Relaxed structures: R-3c LaAlO3(01-12) on Pnna GeAsSe(001)

2 cells of LaAlO3(01-12) on 1 of GeAsSe(001), with [01-1-1] along [100]; the film is strained by −4.7% and −4.8% in the plane and +4.3% along its normal. The learned potential PET-MAD placed the film on the substrate, for up to three pairs of terminations. DFT then relaxed up to 6 Å on each side of the interface, with the rest of the substrate held and the rest of the film rigid, and the same atoms of each slab alone.

The interface (20 Al, 16 As, 16 Ge, 20 La, 60 O and 16 Se atoms), relaxed in r2SCAN+rVV10:
148
Lattice="5.0911 0 0 0 10.1889 0 0 0 57.6" pbc="T T F"
Se 4.739 1.583 7.101
Se 2.9 8.609 7.099
As 2.148 4.232 7.377
As 0.402 5.965 7.376
Ge 3.823 0 8.584
Ge 1.03 2.556 8.776
Ge 1.521 7.64 8.777
Ge 3.821 5.096 8.98
As 2.145 0.879 10.176
As 0.406 9.315 10.181
Se 4.718 3.491 10.455
Se 2.925 6.698 10.455
Se 2.181 3.502 13.078
Se 0.365 6.687 13.078
As 4.691 0.873 13.313
As 2.945 9.316 13.313
Ge 1.273 5.094 14.564
Ge 3.595 2.547 14.74
Ge 4.041 7.642 14.74
Ge 1.273 0 14.915
As 4.691 4.222 16.166
As 2.945 5.967 16.166
Se 2.181 1.592 16.401
Se 0.365 8.597 16.401
Se 4.726 1.592 19
Se 2.91 8.597 19
As 2.146 4.222 19.235
As 0.4 5.967 19.235
Ge 3.818 0 20.486
Ge 1.05 2.547 20.661
Ge 1.496 7.642 20.661
Ge 3.818 5.094 20.837
As 2.146 0.873 22.088
As 0.4 9.316 22.088
Se 4.726 3.502 22.323
Se 2.91 6.687 22.323
Se 0.406 6.83 24.926
Se 2.233 3.424 24.982
As 4.736 0.925 25.28
As 2.973 9.397 25.261
Ge 1.308 5.14 26.296
Ge 4.107 7.738 26.645
Ge 3.628 2.56 26.727
Ge 1.333 0.105 26.893
As 2.957 5.998 27.9
As 4.78 4.327 27.953
Se 0.427 8.647 28.361
Se 2.237 1.676 28.477
O 3.562 2.82 30.562
O 3.617 7.719 30.712
La 3.619 9.977 30.921
La 3.606 5.082 30.994
Al 3.601 2.497 32.389
O 2.393 1.131 32.54
O 4.91 1.201 32.464
Al 3.605 7.589 32.584
O 2.306 3.781 32.744
O 4.839 3.839 32.73
O 2.368 6.236 32.667
O 4.912 6.301 32.654
O 2.293 8.879 32.727
O 4.84 8.946 32.772
Al 1.059 5.047 32.909
Al 1.062 10.173 32.856
La 1.064 2.523 34.588
O 3.592 7.54 34.642
La 1.06 7.616 34.6
O 1.056 0.057 34.678
O 3.607 2.425 34.656
La 3.608 5.024 34.687
O 1.057 5.102 34.719
La 3.605 10.159 34.668
Al 3.6 2.5 36.62
O 5.027 3.625 36.578
O 2.478 3.923 36.603
Al 3.598 7.6 36.613
O 5.026 8.726 36.563
O 2.474 9.024 36.581
O 4.728 1.092 36.678
O 2.183 1.369 36.684
Al 1.052 5.051 36.658
O 4.728 6.186 36.678
O 2.183 6.464 36.684
Al 1.051 10.153 36.652
La 1.046 2.495 38.605
O 3.594 2.557 38.606
O 1.041 4.999 38.606
La 3.59 5.06 38.608
La 1.046 7.59 38.605
O 3.594 7.652 38.606
O 1.041 10.093 38.606
La 3.59 10.155 38.608
O 2.455 1.091 40.526
O 4.999 1.371 40.532
O 2.455 6.185 40.526
O 4.999 6.465 40.532
Al 3.586 2.505 40.578
O 2.172 3.639 40.621
O 4.719 3.917 40.628
Al 1.04 5.052 40.577
Al 3.586 7.6 40.578
O 2.172 8.734 40.621
O 4.719 9.011 40.628
Al 1.04 10.146 40.577
O 1.039 0.01 42.549
O 3.577 2.452 42.549
La 3.582 5.043 42.549
O 1.039 5.104 42.549
O 3.577 7.546 42.549
La 3.582 10.137 42.549
La 1.034 2.513 42.551
La 1.034 7.608 42.551
Al 3.576 2.505 44.521
O 4.99 3.638 44.47
O 2.444 3.918 44.476
Al 1.03 5.052 44.521
Al 3.576 7.599 44.521
O 4.99 8.733 44.47
O 2.444 9.013 44.476
Al 1.03 10.147 44.521
O 4.708 1.092 44.565
O 2.164 1.369 44.572
O 4.708 6.186 44.565
O 2.164 6.464 44.572
O 1.023 4.983 46.445
O 1.023 10.077 46.445
O 3.575 2.57 46.5
La 3.568 5.061 46.466
O 3.575 7.664 46.5
La 3.568 10.155 46.466
La 1.021 2.485 46.558
La 1.021 7.58 46.558
Al 1.02 5.033 48.261
Al 1.02 10.128 48.261
O 2.389 1.103 48.39
O 4.921 1.267 48.43
O 2.389 6.198 48.39
O 4.921 6.361 48.43
O 4.731 3.927 48.539
O 4.731 9.021 48.539
O 2.205 3.751 48.58
O 2.205 8.846 48.58
Al 3.563 2.526 48.653
Al 3.563 7.621 48.653
La 3.566 0.094 50.205
La 3.566 5.189 50.205
O 3.566 2.249 50.493
O 3.566 7.343 50.493

The strained slab of R-3c LaAlO3(01-12) alone (20 Al, 20 La and 60 O atoms), relaxed in r2SCAN+rVV10:
100
Lattice="5.0911 0 0 0 10.1889 0 0 0 33.6" pbc="T T F"
O 3.636 2.801 6.868
O 3.637 7.896 6.868
La 3.64 4.995 7.181
La 3.64 10.089 7.181
Al 3.633 2.526 8.702
Al 3.633 7.62 8.702
O 2.42 1.153 8.804
O 4.949 1.244 8.776
O 2.42 6.248 8.804
O 4.949 6.339 8.776
O 2.315 3.805 8.959
O 4.855 3.89 8.987
O 2.315 8.899 8.959
O 4.855 8.984 8.987
Al 1.088 0.002 9.106
Al 1.088 5.096 9.106
La 1.086 2.555 10.814
La 1.086 7.65 10.814
O 1.087 0.072 10.918
O 3.621 2.458 10.862
La 3.632 5.075 10.899
O 1.087 5.166 10.918
O 3.621 7.552 10.862
La 3.632 10.169 10.899
Al 3.623 2.533 12.834
O 5.049 3.661 12.782
O 2.499 3.956 12.808
Al 3.623 7.627 12.834
O 5.049 8.755 12.782
O 2.499 9.051 12.808
O 4.752 1.123 12.896
O 2.208 1.401 12.903
Al 1.077 5.087 12.873
O 4.752 6.218 12.896
O 2.208 6.495 12.903
Al 1.077 10.181 12.873
La 1.071 2.527 14.824
O 3.619 2.589 14.824
O 1.066 5.031 14.824
La 3.614 5.092 14.826
La 1.071 7.622 14.824
O 3.619 7.683 14.824
O 1.066 10.125 14.824
La 3.614 10.186 14.826
O 2.479 1.123 16.745
O 2.479 6.217 16.745
O 5.024 1.403 16.751
Al 3.61 2.537 16.796
O 2.197 3.671 16.84
O 4.744 3.948 16.847
Al 1.065 5.084 16.796
O 5.024 6.497 16.751
Al 3.61 7.631 16.796
O 2.197 8.765 16.84
O 4.744 9.043 16.847
Al 1.065 10.178 16.796
O 1.063 0.042 18.768
La 1.059 2.545 18.77
O 3.602 2.483 18.768
O 1.063 5.136 18.768
La 3.606 5.074 18.767
La 1.059 7.639 18.77
O 3.602 7.578 18.768
La 3.606 10.169 18.767
Al 3.601 2.536 20.74
O 5.015 3.67 20.689
O 2.468 3.95 20.695
Al 1.055 5.084 20.74
Al 3.601 7.631 20.74
O 5.015 8.764 20.689
O 2.468 9.044 20.695
Al 1.055 10.178 20.74
O 4.733 1.123 20.784
O 2.188 1.401 20.79
O 4.733 6.218 20.784
O 2.188 6.495 20.79
O 3.6 2.602 22.718
O 1.048 5.014 22.664
La 3.592 5.093 22.685
O 3.6 7.696 22.718
O 1.048 10.109 22.664
La 3.592 10.187 22.685
La 1.046 2.517 22.776
La 1.046 7.612 22.776
Al 1.044 5.065 24.48
Al 1.044 10.159 24.48
O 2.413 1.135 24.609
O 4.945 1.298 24.649
O 2.413 6.229 24.609
O 4.945 6.393 24.649
O 2.23 3.783 24.799
O 4.756 3.959 24.758
O 2.23 8.877 24.799
O 4.756 9.053 24.758
Al 3.588 2.558 24.871
Al 3.588 7.652 24.871
La 3.591 0.126 26.424
La 3.591 5.22 26.424
O 3.591 2.281 26.712
O 3.591 7.375 26.712
